Relaxed surfaces of Ta5W4 (I4/mmm)

Miller indices refer to the conventional cell with roughly a = 9.8 Å, c = 3.2 Å. A slab's termination, or an adsorbate's site, needn't be the most stable one. Unless it was free, the lattice is the bulk crystal's, which may come from another functional.

A (110) slab (10 Ta and 8 W atoms), relaxed in r2SCAN:
18
Lattice="3.2257 0 0 1.6129 6.8829 0 0 0 26.4401" pbc="T T F"
W 0 0 7.582
Ta 1.613 2.207 7.552
Ta 3.226 4.676 7.552
Ta 1.613 0 9.805
W 3.226 2.328 9.761
W 1.613 4.555 9.761
Ta 1.613 2.255 12.035
Ta 3.226 4.628 12.035
W 0 0 12.113
W 1.613 0 14.327
Ta 3.226 2.255 14.405
Ta 1.613 4.628 14.405
Ta 0 0 16.635
W 1.613 2.328 16.679
W 3.226 4.555 16.679
W 1.613 0 18.858
Ta 3.226 2.207 18.888
Ta 1.613 4.676 18.888

A (301) slab (25 Ta and 20 W atoms), relaxed in r2SCAN:
45
Lattice="8.4134 0 0 2.7827 7.9399 0 0 0 24.1408" pbc="T T F"
Ta 5.513 0.074 7.535
Ta 1.893 5.179 7.535
Ta 7.387 5.239 7.512
Ta 0.035 0.025 7.56
Ta 3.716 2.635 7.573
W 6.599 2.622 7.599
W 9.294 2.621 7.575
W 4.657 5.36 7.599
W 5.548 7.904 7.575
Ta 1.852 1.313 9.796
W 4.687 1.311 9.79
W 7.448 1.324 9.765
Ta 8.428 3.922 9.788
W 2.787 3.99 9.79
Ta 5.57 3.95 9.752
W 3.713 6.591 9.765
Ta 9.354 6.634 9.792
Ta 6.489 6.656 9.788
W 5.584 0.009 12.049
Ta 3.694 2.619 12.036
W 1.855 5.267 12.049
Ta 0 0 12.07
Ta 6.573 2.595 12.07
W 9.341 2.673 12.091
Ta 4.623 5.345 12.07
Ta 7.502 5.321 12.105
W 5.612 7.931 12.091
Ta 1.842 1.306 14.349
Ta 9.344 6.627 14.345
Ta 4.707 1.284 14.353
W 7.483 1.349 14.376
Ta 2.769 4.018 14.353
Ta 5.626 3.99 14.388
W 8.409 3.95 14.351
W 3.748 6.616 14.376
W 6.509 6.629 14.351
W 6.539 2.58 16.542
W 4.597 5.318 16.542
W 5.649 0.035 16.566
Ta 3.809 2.701 16.629
Ta 9.303 2.761 16.606
W 1.902 5.319 16.566
Ta 7.48 5.305 16.568
Ta 5.683 7.866 16.606
Ta 11.161 7.915 16.581

A (211) slab (40 Ta and 32 W atoms), relaxed in r2SCAN:
72
Lattice="8.4134 0 0 1.8551 14.0164 0 0 0 25.3056" pbc="T T F"
W 3.605 13.144 7.737
Ta 6.511 13.113 7.686
W 9.359 13.14 7.706
Ta 2.863 1.482 8.389
W 5.613 1.53 8.448
Ta 8.353 1.508 8.407
Ta 3.68 8.492 8.446
Ta 9.165 8.441 8.486
W 6.458 8.59 8.508
Ta 4.753 11.078 9.144
W 6.487 3.893 9.234
Ta 0.855 4.06 9.211
Ta 3.765 4.052 9.164
Ta 1.855 11.034 9.158
W 7.503 10.978 9.201
W 1.896 6.488 10.019
W 4.625 6.496 10.027
Ta 7.47 6.468 9.996
W 2.831 13.536 10.096
W 5.599 13.536 10.119
Ta 8.439 13.519 10.121
W 7.49 2.039 10.94
Ta 2.756 8.984 10.932
Ta 5.621 8.971 10.896
W 8.402 9.03 10.911
Ta 1.85 1.997 10.969
Ta 4.712 1.981 10.952
Ta 5.624 4.54 11.726
W 8.402 4.475 11.762
Ta 2.756 4.55 11.768
W 9.347 11.485 11.802
Ta 3.693 11.568 11.823
Ta 6.569 11.552 11.79
W 3.742 6.996 12.599
W 6.501 6.998 12.634
Ta 9.32 6.998 12.622
Ta 0.021 0.01 12.683
W 2.84 0.011 12.671
W 5.599 0.013 12.706
W 0.939 2.533 13.544
Ta 6.585 2.458 13.537
W 1.849 9.54 13.504
Ta 4.627 9.473 13.516
Ta 7.503 9.456 13.483
Ta 3.717 2.468 13.579
Ta 7.491 5.011 14.337
W 1.851 4.969 14.365
Ta 4.628 5.027 14.354
W 2.795 11.994 14.394
Ta 8.44 12.041 14.373
Ta 5.575 12.053 14.409
Ta 2.757 7.505 15.185
W 5.597 7.489 15.187
W 8.365 7.489 15.209
Ta 1.871 0.541 15.31
W 4.716 0.512 15.279
W 7.445 0.521 15.286
Ta 8.486 2.948 16.095
Ta 5.576 2.957 16.142
W 2.854 3.115 16.071
W 3.693 10.046 16.105
Ta 9.341 9.991 16.147
Ta 6.443 9.947 16.162
W 4.739 12.434 16.797
Ta 2.031 12.583 16.819
Ta 0.988 5.5 16.899
W 3.728 5.478 16.857
Ta 6.478 5.527 16.917
Ta 7.516 12.532 16.859
W 1.837 7.884 17.599
Ta 4.685 7.912 17.62
W 7.591 7.88 17.568

A (310) slab (20 Ta and 16 W atoms), relaxed in r2SCAN:
36
Lattice="3.2257 0 0 1.6129 15.3906 0 0 0 26.2171" pbc="T T F"
W 1.613 4.168 7.718
Ta 3.226 9.399 7.653
W 1.613 14.408 7.716
Ta 3.226 2.178 8.354
Ta 1.613 7.237 8.523
Ta 3.226 12.404 8.486
W 3.226 5.144 9.495
W 1.613 10.272 9.523
Ta 3.226 15.377 9.5
W 3.226 8.236 10.505
Ta 1.613 3.132 10.553
W 1.613 13.364 10.59
Ta 3.226 11.323 11.534
Ta 3.226 1.016 11.65
Ta 1.613 6.164 11.574
W 3.226 4.083 12.605
Ta 1.613 9.184 12.557
W 3.226 14.352 12.577
W 1.613 2.073 13.612
W 3.226 7.194 13.64
Ta 1.613 12.363 13.661
Ta 1.613 5.14 14.567
Ta 1.613 15.383 14.644
Ta 3.226 10.224 14.683
W 1.613 8.183 15.627
Ta 3.226 3.024 15.664
W 3.226 13.311 15.712
W 1.613 1.012 16.722
Ta 3.226 6.169 16.717
W 1.613 11.275 16.694
Ta 3.226 9.143 17.731
Ta 1.613 14.31 17.694
Ta 1.613 3.979 17.863
W 3.226 1.988 18.499
W 1.613 7.139 18.501
Ta 3.226 12.147 18.565
